Relaxed structures from a DFT study of these cases:
- MoO2Cl2 adsorbed on a full inhibitor layer of butylphosphonic acid (bound by BuPO3H2 → PC4H10O3* + ½ H2; 5.9 per nm²) on bare Mo(110)
- the reaction [C4H9O3P]H* + MoO2Cl2 → [C4H9O3P]MoOCl2(OH)* at a full inhibitor layer of butylphosphonic acid (bound by BuPO3H2 → PC4H10O3* + ½ H2; 5.9 per nm²) on bare Mo(110)
- the reaction MoO2Cl2 → MoOCl2* + O* at a full inhibitor layer of butylphosphonic acid (bound by BuPO3H2 → PC4H10O3* + ½ H2; 5.9 per nm²) on bare Mo(110)
- the reaction MoO2Cl2 → MoO2Cl* + Cl* at a full inhibitor layer of butylphosphonic acid (bound by BuPO3H2 → PC4H10O3* + ½ H2; 5.9 per nm²) on bare Mo(110)
- MoO2Cl2 adsorbed on a full inhibitor layer of butylphosphonic acid (bound by BuPO3H2 → PC4H10O3* + ½ H2; 5.9 per nm²), less one molecule per cell, on bare Mo(110)
- the reaction MoO2Cl2 → MoO2Cl* + Cl* at a full inhibitor layer of butylphosphonic acid (bound by BuPO3H2 → PC4H10O3* + ½ H2; 5.9 per nm²), less one molecule per cell, on bare Mo(110)
- the reaction [C4H9O3P]H* + MoO2Cl2 → [C4H9O3P]MoO2Cl* + HCl at a full inhibitor layer of butylphosphonic acid (bound by BuPO3H2 → PC4H10O3* + ½ H2; 5.9 per nm²), less one molecule per cell, on bare Mo(110)

They can include metastable forms and reference structures, such as a clean host or a free molecule. Learned potentials proposed many of the starting structures, and made any amorphous part.

A slab (C32Cl2H80Mo89O26P8), relaxed in r2SCAN+rVV10 with the first 44 atoms held:
237
Lattice="12.9631 0 0 -6.1003 11.8623 0 0 0 32.5" pbc="T T F"
Mo 6.482 0 6
Mo 9.15 0.539 6
Mo 11.819 1.078 6
Mo 1.525 1.618 6
Mo 4.194 2.157 6
Mo 6.863 2.696 6
Mo 9.532 3.235 6
Mo -0.762 3.774 6
Mo 1.906 4.314 6
Mo 4.575 4.853 6
Mo 7.244 5.392 6
Mo -3.05 5.931 6
Mo -0.381 6.47 6
Mo 2.288 7.01 6
Mo 4.957 7.549 6
Mo 7.625 8.088 6
Mo -2.669 8.627 6
Mo 0 9.166 6
Mo 2.669 9.706 6
Mo 5.338 10.245 6
Mo -4.957 10.784 6
Mo -2.288 11.323 6
Mo 0 0 8.223
Mo 2.669 0.539 8.223
Mo 5.338 1.078 8.223
Mo 8.007 1.618 8.223
Mo 10.676 2.157 8.223
Mo 0.381 2.696 8.223
Mo 3.05 3.235 8.223
Mo 5.719 3.774 8.223
Mo 8.388 4.314 8.223
Mo -1.906 4.853 8.223
Mo 0.763 5.392 8.223
Mo 3.431 5.931 8.223
Mo 6.1 6.47 8.223
Mo 8.769 7.01 8.223
Mo -1.525 7.549 8.223
Mo 1.144 8.088 8.223
Mo 3.813 8.627 8.223
Mo 6.482 9.166 8.223
Mo -3.813 9.706 8.223
Mo -1.144 10.245 8.223
Mo 1.525 10.784 8.223
Mo 4.194 11.323 8.223
Mo 4.193 2.157 10.447
Mo 4.576 4.861 10.418
Mo 7.247 5.367 10.444
Mo 2.286 7.003 10.436
Mo 7.628 8.094 10.423
Mo -2.666 8.62 10.431
Mo 5.347 10.252 10.446
Mo -4.954 10.798 10.448
Mo -2.283 11.332 10.439
Mo 6.492 0.006 10.488
Mo 9.158 0.528 10.495
Mo 11.814 1.087 10.465
Mo 1.52 1.612 10.452
Mo 6.878 2.683 10.488
Mo 9.523 3.224 10.487
Mo -0.762 3.769 10.457
Mo 1.894 4.318 10.456
Mo 9.919 5.916 10.465
Mo -0.389 6.471 10.458
Mo 4.949 7.549 10.452
Mo -0.001 9.159 10.471
Mo 2.665 9.72 10.465
Mo 3.028 3.279 12.543
Mo 5.678 3.842 12.509
Mo 6.033 6.495 12.549
Mo 8.786 6.991 12.482
Mo -1.152 10.26 12.527
Mo 2.733 0.586 12.587
Mo 0.43 2.662 12.633
Mo -1.905 4.879 12.584
Mo 0.75 5.426 12.63
Mo 3.454 5.908 12.596
Mo 1.136 8.095 12.567
Mo 3.799 8.61 12.587
Mo 6.558 9.124 12.553
Mo -3.87 9.706 12.603
Mo 4.268 11.293 12.631
Mo 5.27 1.08 12.698
Mo 8.039 1.593 12.668
Mo 10.726 2.182 12.678
Mo 8.37 4.318 12.733
Mo 6.868 11.803 12.652
Mo -1.585 7.558 12.756
Mo 1.479 10.77 12.752
O 8.483 5.832 14.406
O 6.408 7.811 14.362
O -1.392 9.058 14.401
O 7.804 2.887 14.527
O 1.104 9.208 14.548
O 7.958 0.021 14.599
O -1.994 6.149 14.571
O 3.345 5.024 14.728
O 5.634 1.478 14.842
O 0.586 2.473 14.818
O 5.683 4.025 14.836
O 0.864 5.47 14.835
O 3.978 8.356 14.803
O -3.94 9.924 14.765
O 4.281 11.304 14.805
O -5.903 11.598 14.843
O 2.528 0.576 14.91
O 11.001 2.379 14.861
H 1.95 1.39 14.957
H 4.718 4.235 15.016
P 6.465 2.682 15.255
P 9.637 6.233 15.348
P -0.21 9.357 15.337
P -4.535 11.195 15.348
P 5.378 8.24 15.419
H -3.663 8.46 15.387
H -0.288 11.574 15.392
H 2.97 7.582 15.501
H 5.348 10.382 15.514
H -0.207 4.759 15.59
P 2.179 5.522 15.61
P 3.025 11.713 15.581
H 9.897 1.817 15.741
P -0.683 2.659 15.657
O -3.58 7.646 15.961
O 5.772 9.617 16.023
O -0.389 10.781 15.97
O 2.438 6.964 16.123
O -0.709 4.12 16.2
O 9.346 1.204 16.331
H -0.533 7.301 16.388
H 9.455 4.19 16.508
H 5.104 6.145 16.471
H 2.395 9.639 16.53
C 9.671 5.217 16.822
C 5.49 7.115 16.799
C -0.257 8.291 16.769
H 12.041 0.664 16.911
H 1.792 3.572 16.915
C 2.798 10.566 16.937
C 6.692 2.753 17.017
H 6.566 6.986 16.952
C 2.14 4.584 17.136
H -2.251 5.207 17.141
H 0.77 8.198 17.127
C -4.277 11.153 17.122
C -0.644 1.689 17.166
H 4.62 3.336 17.229
H 7.291 3.65 17.186
H 3.828 10.339 17.235
H -3.216 10.878 17.203
H 4.638 0.842 17.281
H 7.312 1.909 17.324
H 3.19 4.5 17.432
H 1.77 0.322 17.469
H 0.408 1.671 17.468
H -2.21 8.794 17.57
H 7.923 9.214 17.69
C 5.381 2.799 17.805
H 7.738 5.553 17.776
H 3.773 7.852 17.891
C -1.175 8.728 17.916
H 6.781 10.52 17.91
H 0.979 11.207 17.921
H 10.444 2.33 18.045
H 0.312 5.335 18.01
C 8.803 5.648 18.007
C -5.128 10.257 18.015
C 4.816 7.595 18.087
C 4.838 1.427 18.184
H 8.977 6.708 18.22
C 2.03 11.043 18.168
C 11.49 2.224 18.335
C 1.362 5.219 18.29
H -0.883 9.725 18.262
H 5.31 8.512 18.425
H 8.528 0.139 18.516
H 2.762 1.983 18.454
H 1.756 6.224 18.471
H -1.116 3.221 18.609
H 5.612 0.894 18.745
H 5.544 3.381 18.716
H -1.36 6.74 18.705
H 4.407 5.62 18.838
H 1.794 9.042 18.926
C 3.582 1.545 19.031
H 8.923 3.761 19.044
C -1.08 7.735 19.07
C 9.139 4.816 19.242
C 4.877 6.546 19.189
H 11.239 0.295 19.25
C 2.145 10.016 19.292
H 3.258 0.575 19.404
H 1.119 3.376 19.375
H 10.22 4.876 19.414
H 5.923 6.291 19.387
H -0.033 7.656 19.382
C 11.58 1.298 19.543
H 3.204 9.875 19.539
C -4.725 10.381 19.478
C 1.46 4.399 19.572
H -3.662 10.149 19.588
H -0.33 1.188 19.832
H -4.842 11.421 19.798
H 3.744 2.193 19.894
H 2.511 4.315 19.873
H -2.999 8.099 20.007
H 7.46 8.436 20.053
O 7.259 2.044 20.308
H 3.155 7.246 20.305
C -1.939 8.094 20.27
H 0.315 10.576 20.31
H -0.414 5.061 20.443
H 7.324 5.103 20.396
C 7.405 9.48 20.378
H 6.353 9.775 20.353
H 9.705 1.866 20.479
C 8.401 5.252 20.496
C 4.207 6.998 20.477
C 1.372 10.413 20.537
C 10.766 1.797 20.728
C 0.644 4.994 20.711
H 8.573 6.309 20.715
H -1.686 9.084 20.659
H 4.692 7.891 20.88
H 11.101 2.79 21.04
H 0.987 6.002 20.957
H 1.757 11.345 20.953
H -1.804 7.375 21.08
H 4.254 6.215 21.234
O 5.224 3.742 21.299
H 1.432 9.645 21.311
H 8.732 4.677 21.363
H 7.738 9.525 21.415
H 10.863 1.13 21.587
Mo 6.273 2.445 21.642
H 0.724 4.387 21.613
Cl 5.045 0.622 22.273
Cl 7.569 2.855 23.475

A slab (C32H80Mo88O24P8), relaxed in r2SCAN+rVV10 with the first 44 atoms held:
232
Lattice="12.9631 0 0 -6.1003 11.8623 0 0 0 30" pbc="T T F"
Mo 6.482 0 6
Mo 9.15 0.539 6
Mo 11.819 1.078 6
Mo 1.525 1.618 6
Mo 4.194 2.157 6
Mo 6.863 2.696 6
Mo 9.532 3.235 6
Mo -0.762 3.774 6
Mo 1.906 4.314 6
Mo 4.575 4.853 6
Mo 7.244 5.392 6
Mo -3.05 5.931 6
Mo -0.381 6.47 6
Mo 2.288 7.01 6
Mo 4.957 7.549 6
Mo 7.625 8.088 6
Mo -2.669 8.627 6
Mo 0 9.166 6
Mo 2.669 9.706 6
Mo 5.338 10.245 6
Mo -4.957 10.784 6
Mo -2.288 11.323 6
Mo 0 0 8.223
Mo 2.669 0.539 8.223
Mo 5.338 1.078 8.223
Mo 8.007 1.618 8.223
Mo 10.676 2.157 8.223
Mo 0.381 2.696 8.223
Mo 3.05 3.235 8.223
Mo 5.719 3.774 8.223
Mo 8.388 4.314 8.223
Mo -1.906 4.853 8.223
Mo 0.763 5.392 8.223
Mo 3.431 5.931 8.223
Mo 6.1 6.47 8.223
Mo 8.769 7.01 8.223
Mo -1.525 7.549 8.223
Mo 1.144 8.088 8.223
Mo 3.813 8.627 8.223
Mo 6.482 9.166 8.223
Mo -3.813 9.706 8.223
Mo -1.144 10.245 8.223
Mo 1.525 10.784 8.223
Mo 4.194 11.323 8.223
Mo 4.195 2.156 10.447
Mo 4.577 4.861 10.419
Mo 7.248 5.368 10.443
Mo 2.286 7.004 10.438
Mo 7.629 8.096 10.425
Mo -2.665 8.621 10.434
Mo 5.346 10.253 10.449
Mo -2.282 11.332 10.443
Mo 6.491 0.005 10.486
Mo 9.157 0.529 10.494
Mo 11.816 1.085 10.469
Mo 1.519 1.613 10.451
Mo 6.878 2.683 10.488
Mo 9.526 3.222 10.487
Mo -0.761 3.771 10.459
Mo 1.894 4.318 10.455
Mo 9.918 5.917 10.466
Mo -0.388 6.473 10.461
Mo 4.949 7.549 10.453
Mo 0 9.16 10.474
Mo 2.666 9.72 10.468
Mo -4.955 10.796 10.452
Mo 3.031 3.275 12.537
Mo 5.682 3.839 12.51
Mo 6.037 6.495 12.548
Mo 8.784 6.992 12.482
Mo -1.147 10.262 12.532
Mo 2.729 0.585 12.583
Mo 0.427 2.666 12.63
Mo -1.907 4.878 12.583
Mo 0.755 5.427 12.628
Mo 3.454 5.906 12.594
Mo 1.135 8.096 12.572
Mo 3.8 8.611 12.589
Mo 6.554 9.125 12.557
Mo -3.868 9.705 12.607
Mo 4.263 11.295 12.633
Mo 5.279 1.08 12.7
Mo 8.028 1.601 12.654
Mo 10.724 2.185 12.677
Mo 8.369 4.317 12.731
Mo 6.87 11.804 12.654
Mo -1.582 7.555 12.755
Mo 1.482 10.776 12.755
O 8.476 5.833 14.419
O 6.411 7.82 14.381
O -1.398 9.049 14.411
O 7.808 2.87 14.549
O -1.993 6.15 14.596
O 1.105 9.18 14.58
O 1.846 11.845 14.649
O 3.351 5.012 14.735
O 0.587 2.479 14.83
O 3.972 8.357 14.83
O -3.928 9.929 14.787
O 4.288 11.289 14.82
O 2.538 0.592 14.911
H 1.952 1.401 14.94
O 5.62 1.473 14.885
O 10.992 2.378 14.886
O 5.687 4.027 14.869
O 0.864 5.467 14.86
O -5.896 11.603 14.873
H 4.712 4.225 15.014
P 6.462 2.678 15.26
P 9.631 6.237 15.35
P -0.215 9.335 15.344
P -4.518 11.211 15.348
P 5.377 8.248 15.428
H -3.673 8.461 15.404
H -0.294 11.545 15.413
H 2.98 7.566 15.527
H 5.361 10.386 15.534
H -0.204 4.754 15.614
P 2.188 5.507 15.612
P 3.032 11.686 15.596
P -0.682 2.657 15.661
H 9.913 1.788 15.759
O -3.592 7.646 15.98
O -0.4 10.756 15.996
O 5.77 9.619 16.054
O -0.705 4.114 16.226
O 2.459 6.939 16.156
O 9.366 1.173 16.357
H -0.546 7.271 16.373
H 9.452 4.186 16.491
H 5.114 6.15 16.487
H 2.412 9.611 16.558
C 9.66 5.209 16.822
C 5.495 7.123 16.812
C -0.269 8.254 16.771
H 12.053 0.652 16.898
H 1.817 3.532 16.89
C 6.755 2.77 17.021
H 6.572 7.004 16.966
C 2.812 10.541 16.963
H 7.335 3.687 17.132
C 2.164 4.541 17.128
H -2.264 5.197 17.15
H 0.759 8.153 17.125
C -4.23 11.181 17.127
C -0.637 1.675 17.167
H -3.171 10.895 17.193
H 7.428 1.95 17.279
H 3.837 10.32 17.283
H 4.694 3.301 17.413
H 3.217 4.458 17.413
H 1.827 0.352 17.477
H 4.819 0.802 17.467
H 0.413 1.657 17.476
H -2.221 8.747 17.573
H 7.961 9.245 17.682
H 7.714 5.534 17.75
C 5.517 2.787 17.918
H 3.771 7.849 17.899
C -1.188 8.67 17.922
H 6.828 10.554 17.918
H 0.971 11.208 17.864
H 10.448 2.339 18.006
H 0.338 5.281 18.005
C 8.776 5.617 18.002
C -5.082 10.286 18.018
C 4.817 7.605 18.096
H 8.949 6.671 18.244
C 2.008 11.04 18.159
C 11.48 2.194 18.327
C 1.384 5.155 18.289
H -0.896 9.661 18.288
C 5.056 1.403 18.351
H 5.303 8.527 18.43
H 8.508 0.141 18.495
H 1.78 6.156 18.494
H -1.111 3.174 18.644
H -1.371 6.666 18.664
H 3.001 1.924 18.799
H 5.74 3.383 18.811
H 4.43 5.631 18.85
H 5.889 0.901 18.854
H 8.932 3.697 18.955
H 1.707 9.071 18.972
C -1.103 7.654 19.056
H 11.152 0.244 19.163
C 9.087 4.749 19.218
C 4.887 6.563 19.203
C 3.862 1.462 19.288
H 1.126 3.291 19.331
C 2.059 10.05 19.318
H 10.156 4.841 19.445
H 5.937 6.329 19.407
H -0.06 7.572 19.381
C 11.5 1.227 19.505
C -4.673 10.389 19.48
H 3.562 0.466 19.617
C 1.466 4.309 19.554
H 3.102 9.903 19.622
H -3.615 10.127 19.583
H -0.428 1.085 19.839
H -4.762 11.431 19.808
H 2.513 4.218 19.864
H -3.039 7.99 19.973
H 7.476 8.457 20.04
H 4.088 2.056 20.178
H 0.181 10.631 20.233
H 7.211 4.879 20.305
H 3.147 7.241 20.303
C -1.983 7.976 20.253
H 6.392 9.812 20.346
H 9.592 1.782 20.373
H -0.419 4.951 20.413
C 7.439 9.499 20.375
C 8.272 5.086 20.458
C 4.201 7.015 20.484
C 1.23 10.5 20.512
C 10.641 1.7 20.67
C 0.636 4.882 20.695
H 8.371 6.142 20.724
H -1.738 8.954 20.674
H 4.668 7.921 20.88
H 1.589 11.458 20.899
H 10.961 2.687 21.016
H 0.97 5.889 20.958
H -1.861 7.233 21.044
H 8.601 4.495 21.315
H 4.25 6.248 21.26
H 1.27 9.775 21.328
H 7.77 9.528 21.415
H 10.696 1.014 21.517
H 0.703 4.263 21.591

A slab (C32Cl2H80Mo89O26P8, net moment 0.7 μB), relaxed in r2SCAN+rVV10 with the first 44 atoms held:
237
Lattice="12.9631 0 0 -6.1003 11.8623 0 0 0 32.5" pbc="T T F"
Mo 6.482 0 6
Mo 9.15 0.539 6
Mo 11.819 1.078 6
Mo 1.525 1.618 6
Mo 4.194 2.157 6
Mo 6.863 2.696 6
Mo 9.532 3.235 6
Mo -0.762 3.774 6
Mo 1.906 4.314 6
Mo 4.575 4.853 6
Mo 7.244 5.392 6
Mo -3.05 5.931 6
Mo -0.381 6.47 6
Mo 2.288 7.01 6
Mo 4.957 7.549 6
Mo 7.625 8.088 6
Mo -2.669 8.627 6
Mo 0 9.166 6
Mo 2.669 9.706 6
Mo 5.338 10.245 6
Mo -4.957 10.784 6
Mo -2.288 11.323 6
Mo 0 0 8.223
Mo 2.669 0.539 8.223
Mo 5.338 1.078 8.223
Mo 8.007 1.618 8.223
Mo 10.676 2.157 8.223
Mo 0.381 2.696 8.223
Mo 3.05 3.235 8.223
Mo 5.719 3.774 8.223
Mo 8.388 4.314 8.223
Mo -1.906 4.853 8.223
Mo 0.763 5.392 8.223
Mo 3.431 5.931 8.223
Mo 6.1 6.47 8.223
Mo 8.769 7.01 8.223
Mo -1.525 7.549 8.223
Mo 1.144 8.088 8.223
Mo 3.813 8.627 8.223
Mo 6.482 9.166 8.223
Mo -3.813 9.706 8.223
Mo -1.144 10.245 8.223
Mo 1.525 10.784 8.223
Mo 4.194 11.323 8.223
Mo 4.196 2.156 10.448
Mo 4.575 4.86 10.42
Mo 7.249 5.367 10.444
Mo 2.284 7.002 10.436
Mo 7.629 8.095 10.425
Mo -2.664 8.621 10.431
Mo 5.348 10.252 10.447
Mo -4.953 10.796 10.449
Mo -2.281 11.334 10.44
Mo 6.494 0.008 10.488
Mo 9.16 0.529 10.497
Mo 11.816 1.085 10.466
Mo 1.52 1.612 10.452
Mo 6.88 2.682 10.49
Mo 9.521 3.222 10.49
Mo -0.762 3.768 10.458
Mo 1.894 4.316 10.456
Mo 9.918 5.917 10.467
Mo -0.391 6.471 10.459
Mo 4.949 7.547 10.452
Mo -0.001 9.159 10.472
Mo 2.665 9.72 10.466
Mo 3.027 3.28 12.543
Mo 5.683 3.84 12.509
Mo 8.787 6.993 12.483
Mo -1.151 10.263 12.529
Mo 2.733 0.589 12.589
Mo 0.428 2.663 12.635
Mo -1.909 4.88 12.587
Mo 0.752 5.426 12.631
Mo 3.453 5.906 12.596
Mo 6.036 6.493 12.552
Mo 1.132 8.093 12.57
Mo 3.799 8.609 12.587
Mo 6.555 9.123 12.555
Mo -3.867 9.706 12.602
Mo 4.268 11.294 12.633
Mo 5.277 1.079 12.702
Mo 8.046 1.585 12.68
Mo 10.725 2.187 12.685
Mo 8.371 4.314 12.736
Mo 6.868 11.801 12.651
Mo -1.581 7.554 12.76
Mo 1.479 10.768 12.753
O 8.484 5.837 14.407
O 6.407 7.818 14.362
O -1.391 9.059 14.4
O 7.809 2.892 14.533
O 1.103 9.213 14.546
O 7.959 0.03 14.596
O -1.994 6.142 14.569
O 3.34 5.02 14.725
O 5.638 1.485 14.841
O 0.582 2.478 14.816
O 5.686 4.029 14.832
O 0.864 5.476 14.829
O 3.979 8.368 14.798
O -3.942 9.926 14.762
O 4.281 11.316 14.804
O -5.903 11.6 14.837
O 2.527 0.578 14.91
O 10.999 2.389 14.86
H 1.95 1.391 14.96
H 4.723 4.237 15.019
P 6.468 2.688 15.26
P -0.21 9.36 15.338
P -4.538 11.197 15.349
P 9.639 6.234 15.351
P 5.376 8.247 15.42
H -3.655 8.463 15.384
H -0.29 11.578 15.392
H 2.966 7.586 15.495
H 5.352 10.39 15.514
H -0.214 4.765 15.591
P 2.178 5.524 15.608
P 3.025 11.721 15.582
H 9.89 1.828 15.746
P -0.684 2.665 15.658
O -3.567 7.651 15.958
O 5.772 9.624 16.023
O -0.391 10.785 15.968
O 2.439 6.968 16.117
O -0.71 4.126 16.201
O 9.342 1.212 16.332
H -0.533 7.305 16.393
H 9.454 4.194 16.519
H 5.098 6.151 16.47
H 2.399 9.645 16.529
C 9.67 5.222 16.829
C 5.483 7.122 16.799
C -0.255 8.296 16.771
H 12.041 0.669 16.91
H 1.786 3.58 16.918
C 2.798 10.574 16.937
C 6.683 2.761 17.022
H 6.56 6.992 16.953
C 2.134 4.593 17.137
H -2.252 5.214 17.148
H 0.772 8.203 17.127
C -4.281 11.153 17.123
C -0.644 1.694 17.165
H 4.609 3.347 17.206
H 7.279 3.66 17.196
H 3.829 10.351 17.237
H -3.221 10.879 17.203
H 4.614 0.855 17.264
H 7.299 1.919 17.341
H 3.183 4.509 17.436
H 1.766 0.322 17.471
H 0.408 1.677 17.467
H -2.205 8.806 17.576
H 7.915 9.214 17.686
C 5.362 2.809 17.793
H 7.737 5.557 17.784
H 3.764 7.849 17.894
C -1.17 8.736 17.92
H 6.778 10.522 17.915
H 0.978 11.214 17.92
H 10.446 2.347 18.043
H 0.305 5.348 18.008
C 8.803 5.66 18.012
C -5.132 10.256 18.015
C 4.809 7.598 18.087
C 4.814 1.439 18.168
H 8.972 6.722 18.215
C 2.028 11.049 18.168
C 11.49 2.228 18.335
C 1.354 5.231 18.288
H -0.874 9.732 18.265
H 2.738 2 18.434
H 5.299 8.517 18.426
H 8.525 0.144 18.52
H 1.75 6.235 18.47
H -1.107 3.22 18.617
H 5.584 0.904 18.731
H 5.513 3.393 18.705
H -1.358 6.748 18.709
H 4.421 5.617 18.835
H 1.793 9.044 18.917
C 3.556 1.56 19.012
H 8.926 3.783 19.07
C -1.075 7.743 19.074
H 11.216 0.296 19.233
C 4.88 6.548 19.188
C 9.145 4.84 19.254
C 2.141 10.017 19.288
H 3.23 0.591 19.386
H 1.112 3.387 19.372
H 10.227 4.901 19.419
H 5.928 6.303 19.387
H -0.029 7.661 19.384
C 11.57 1.291 19.535
H 3.2 9.876 19.537
C -4.724 10.373 19.478
C 1.453 4.41 19.57
H -3.661 10.14 19.584
H -0.341 1.167 19.822
H -4.839 11.412 19.803
H 3.719 2.207 19.876
H 2.504 4.326 19.87
H -2.993 8.111 20.013
H 7.458 8.427 20.042
O 7.286 2.048 20.224
H 3.149 7.226 20.303
C -1.933 8.104 20.275
H 0.308 10.573 20.305
H -0.422 5.064 20.448
H 7.336 5.142 20.416
C 7.407 9.468 20.374
H 6.355 9.767 20.355
H 9.7 1.867 20.477
C 8.414 5.29 20.507
C 4.203 6.989 20.476
C 1.364 10.409 20.532
C 10.761 1.789 20.724
C 0.638 5.003 20.71
H 8.589 6.349 20.715
H -1.677 9.092 20.665
H 4.678 7.886 20.883
H 11.104 2.778 21.042
H 0.977 6.012 20.956
H 1.746 11.341 20.952
H -1.799 7.383 21.084
O 5.246 3.777 21.231
H 4.258 6.202 21.229
H 1.424 9.639 21.304
H 8.747 4.724 21.378
H 7.744 9.505 21.41
H 10.855 1.118 21.58
Mo 6.299 2.473 21.558
H 0.725 4.396 21.613
Cl 5.065 0.652 22.221
Cl 7.595 2.843 23.412

A slab (C32H80Mo88O24P8), relaxed in r2SCAN+rVV10 with the first 44 atoms held:
232
Lattice="12.9631 0 0 -6.1003 11.8623 0 0 0 30" pbc="T T F"
Mo 6.482 0 6
Mo 9.15 0.539 6
Mo 11.819 1.078 6
Mo 1.525 1.618 6
Mo 4.194 2.157 6
Mo 6.863 2.696 6
Mo 9.532 3.235 6
Mo -0.762 3.774 6
Mo 1.906 4.314 6
Mo 4.575 4.853 6
Mo 7.244 5.392 6
Mo -3.05 5.931 6
Mo -0.381 6.47 6
Mo 2.288 7.01 6
Mo 4.957 7.549 6
Mo 7.625 8.088 6
Mo -2.669 8.627 6
Mo 0 9.166 6
Mo 2.669 9.706 6
Mo 5.338 10.245 6
Mo -4.957 10.784 6
Mo -2.288 11.323 6
Mo 0 0 8.223
Mo 2.669 0.539 8.223
Mo 5.338 1.078 8.223
Mo 8.007 1.618 8.223
Mo 10.676 2.157 8.223
Mo 0.381 2.696 8.223
Mo 3.05 3.235 8.223
Mo 5.719 3.774 8.223
Mo 8.388 4.314 8.223
Mo -1.906 4.853 8.223
Mo 0.763 5.392 8.223
Mo 3.431 5.931 8.223
Mo 6.1 6.47 8.223
Mo 8.769 7.01 8.223
Mo -1.525 7.549 8.223
Mo 1.144 8.088 8.223
Mo 3.813 8.627 8.223
Mo 6.482 9.166 8.223
Mo -3.813 9.706 8.223
Mo -1.144 10.245 8.223
Mo 1.525 10.784 8.223
Mo 4.194 11.323 8.223
Mo -0.758 3.76 10.447
Mo 4.564 4.862 10.428
Mo 7.24 5.38 10.436
Mo 2.288 7.02 10.446
Mo 7.632 8.095 10.433
Mo -2.656 8.622 10.449
Mo -4.958 10.795 10.449
Mo 6.477 0.006 10.464
Mo 9.166 0.534 10.463
Mo 11.814 1.076 10.474
Mo 1.524 1.605 10.46
Mo 4.191 2.14 10.458
Mo 6.872 2.702 10.464
Mo 9.531 3.231 10.462
Mo 1.895 4.309 10.468
Mo 9.916 5.911 10.461
Mo -0.383 6.485 10.464
Mo 4.95 7.553 10.451
Mo -0.001 9.176 10.504
Mo 2.665 9.722 10.464
Mo 5.34 10.244 10.456
Mo -2.284 11.32 10.463
Mo 5.734 3.822 12.514
Mo 8.787 6.972 12.485
Mo 2.717 0.583 12.613
Mo 5.265 1.107 12.644
Mo 8.018 1.646 12.564
Mo 0.412 2.643 12.643
Mo 2.978 3.273 12.579
Mo -1.911 4.862 12.575
Mo 0.73 5.415 12.589
Mo 3.497 5.914 12.589
Mo 6.021 6.458 12.579
Mo 1.196 8.11 12.632
Mo 3.781 8.605 12.647
Mo 6.564 9.117 12.555
Mo -3.848 9.708 12.59
Mo -1.092 10.255 12.616
Mo 6.874 11.787 12.642
Mo 10.711 2.186 12.663
Mo 8.35 4.314 12.728
Mo -1.598 7.535 12.733
Mo 1.506 10.877 12.693
Mo 4.231 11.295 12.657
O 5.428 2.577 14.377
O 6.438 7.851 14.37
O 3.269 4.727 14.454
O 8.44 5.778 14.481
O -1.325 8.833 14.484
O 7.956 2.677 14.578
O -2.023 6.047 14.584
O -3.798 9.903 14.709
O 0.473 2.33 14.824
O 0.833 5.321 14.811
O 1.124 8.377 14.834
O 4.026 8.458 14.793
O 4.245 11.197 14.79
O 10.886 2.296 14.877
O 1.733 11.34 14.868
O 7.044 11.353 15.003
O 2.422 0.551 15.109
H 1.75 1.299 15.059
P 6.62 2.829 15.315
H 7.008 4.94 15.309
H -3.568 8.396 15.349
P 9.634 6.172 15.378
P 5.375 8.219 15.435
P -4.488 11.057 15.422
P 2.213 5.212 15.457
H 2.158 7.365 15.544
P -0.182 8.808 15.508
H -0.231 4.655 15.556
H 0.568 10.806 15.607
H 9.798 1.603 15.732
P -0.793 2.574 15.653
H 6.081 10.267 15.701
P 3.044 11.43 15.674
O 6.56 4.293 15.904
O -3.555 7.605 15.961
O 2.56 6.606 16.069
O -0.106 10.241 16.138
O -0.77 4.045 16.173
H 4.993 6.047 16.265
O 5.869 9.461 16.259
H 5.835 0.93 16.444
O 9.303 0.978 16.352
H 9.521 4.136 16.547
H -0.736 6.759 16.544
H 1.983 3.143 16.587
C 5.429 6.952 16.686
C 6.421 1.794 16.769
H 6.499 6.763 16.813
H 2.932 9.345 16.794
C 2.343 4.132 16.881
C 9.66 5.174 16.87
C -0.397 7.726 16.925
H 11.922 0.614 16.968
H 7.417 1.442 17.033
H 3.425 4.034 17.019
H -4.541 9.511 17.126
C 2.823 10.381 17.122
C -4.195 10.55 17.128
C -0.727 1.637 17.182
H -2.278 5.229 17.237
H -3.099 10.498 17.163
H 0.636 7.567 17.258
H 0.338 1.602 17.43
H 1.766 10.511 17.376
H 7.667 5.343 17.703
H 4.741 2.716 17.783
H 3.762 7.578 17.903
H -2.285 8.222 17.858
C 5.79 2.478 17.985
H 0.606 4.716 18.016
C 8.698 5.532 18.006
C 4.809 7.298 18.035
H 10.386 2.153 18.149
C -1.224 8.199 18.117
H 6.297 3.427 18.171
C 1.685 4.624 18.167
H 8.777 6.598 18.244
H 4.691 10.383 18.21
H -0.712 11.553 18.32
H 1.755 0.399 18.447
C 11.457 2.232 18.355
H -1.283 3.299 18.444
H 2.055 5.627 18.405
H -0.936 9.22 18.386
C 3.653 10.692 18.363
C -4.719 11.233 18.377
H 7.154 11.29 18.352
H 5.324 8.164 18.464
H 3.659 11.772 18.532
H 4.377 5.265 18.56
H 3.998 0.569 18.957
H 8.97 3.638 18.981
C 4.903 6.12 18.994
H -1.193 6.243 19.011
C 5.05 0.329 19.139
H 1.647 2.675 19.071
H 5.95 5.818 19.072
C 5.873 1.607 19.237
C 9.024 4.7 19.244
C 1.952 3.692 19.343
C -1 7.279 19.315
H 6.925 1.361 19.428
H 2.939 8.935 19.383
H 3.031 3.641 19.535
H 10.068 4.884 19.522
H 11.639 0.467 19.575
H 0.059 7.312 19.598
H -4.733 9.453 19.573
C 3.075 10 19.595
H -3.199 10.294 19.569
C -4.282 10.452 19.614
C 11.772 1.546 19.68
H 2.072 10.4 19.788
H -0.135 1.696 19.924
H 5.533 2.195 20.096
H -0.997 11.61 20.063
H 7.117 4.587 20.283
H 3.307 6.73 20.331
H -2.93 7.58 20.253
H 0.141 4.185 20.423
C 8.129 4.964 20.447
C 4.355 6.421 20.38
C -1.869 7.632 20.512
H 9.847 1.857 20.63
C 1.218 4.13 20.603
H 4.955 9.788 20.649
H 8.054 6.034 20.663
C 10.905 2.054 20.823
C 3.945 10.166 20.833
H 1.549 5.121 20.923
H 4.912 7.231 20.856
H -1.666 8.649 20.858
C -4.646 11.136 20.923
H 1.91 0.266 20.984
H 11.016 3.133 20.957
H 4.412 5.547 21.034
H -5.727 11.264 21.019
H 4.033 11.217 21.116
H 8.52 4.471 21.339
H -1.696 6.953 21.349
H 1.383 3.438 21.431
H 3.538 9.623 21.688
H 11.168 1.574 21.768
H -4.3 10.558 21.782
